Relaxed structures from a DFT study of the gas-phase reaction Hf(CH3O)3Cp + Si(OH)(CH3)(OSiH3)2 → Hf(OSi(CH3)(OSiH3)2)(CH3O)3 + CpH; second reactant: a molecular model of a silanol beside a methyl, surface modeled: a low-k organosilicate

They can include metastable forms and fragments. Learned potentials proposed many of the starting structures.

A free molecule (4 C, 18 H, 1 Hf, 6 O and 3 Si atoms, singlet), relaxed in ωB97X-D3(BJ):
32
pbc="F F F"
Hf 0.757 -0.855 -0.423
C -0.234 -3.161 -2.577
H 0.165 -3.029 -3.599
H -1.332 -3.05 -2.619
H -0.004 -4.19 -2.249
O 0.327 -2.228 -1.706
C 4.024 -0.696 0.102
H 4.619 -1.459 -0.429
H 4.38 0.301 -0.213
H 4.212 -0.801 1.185
O 2.666 -0.846 -0.181
C -0.626 -1.496 2.518
H -1.09 -2.496 2.472
H -1.381 -0.781 2.886
H 0.203 -1.527 3.247
O -0.162 -1.108 1.257
C -1.139 3.441 -1.619
H -0.189 3.955 -1.828
H -1.839 4.17 -1.184
H -1.557 3.087 -2.574
Si -0.872 2.029 -0.463
O 0.152 0.922 -1.057
O -0.288 2.606 0.956
Si 0.756 2.116 2.112
H 1.752 1.164 1.548
H 0.038 1.452 3.229
H 1.478 3.301 2.638
O -2.31 1.304 -0.14
Si -2.967 -0.183 -0.28
H -4.226 -0.091 -1.063
H -2.041 -1.1 -1.001
H -3.272 -0.751 1.056

The reactants' complex (9 C, 24 H, 1 Hf, 6 O and 3 Si atoms, singlet), relaxed in ωB97X-D3(BJ):
43
pbc="F F F"
Hf 0.582 0.758 -0.227
C -0.252 0.114 2.576
H -0.971 -0.432 3.211
H -0.423 1.196 2.73
H 0.767 -0.118 2.932
O -0.414 -0.255 1.224
C 2.933 1.992 1.682
H 2.871 3.057 1.389
H 2.69 1.921 2.759
H 3.981 1.667 1.551
O 2.073 1.204 0.926
C 3.15 -0.031 -1.829
H 3.322 0.815 -2.522
H 3.558 -0.941 -2.303
H 3.722 0.163 -0.905
O 1.783 -0.193 -1.557
C -0.357 2.225 -2.045
H -0.287 1.843 -3.064
C -1.424 1.992 -1.141
H -2.315 1.397 -1.34
C -1.105 2.627 0.086
H -1.717 2.613 0.988
C 0.161 3.243 -0.057
H 0.693 3.797 0.715
C 0.626 2.994 -1.375
H 1.58 3.322 -1.79
C -2.129 -3.106 -2.364
H -2.689 -2.484 -3.078
H -1.272 -3.556 -2.889
H -2.787 -3.923 -2.029
Si -1.571 -2.106 -0.919
O -0.558 -0.891 -1.451
H 0.278 -1.113 -1.914
O -0.779 -3.062 0.12
Si 0.448 -3.043 1.216
H 0.969 -4.436 1.256
H 1.557 -2.157 0.786
H -0.031 -2.697 2.572
O -2.835 -1.348 -0.249
Si -3.31 -0.865 1.249
H -3.082 0.584 1.455
H -4.777 -1.105 1.313
H -2.661 -1.665 2.312
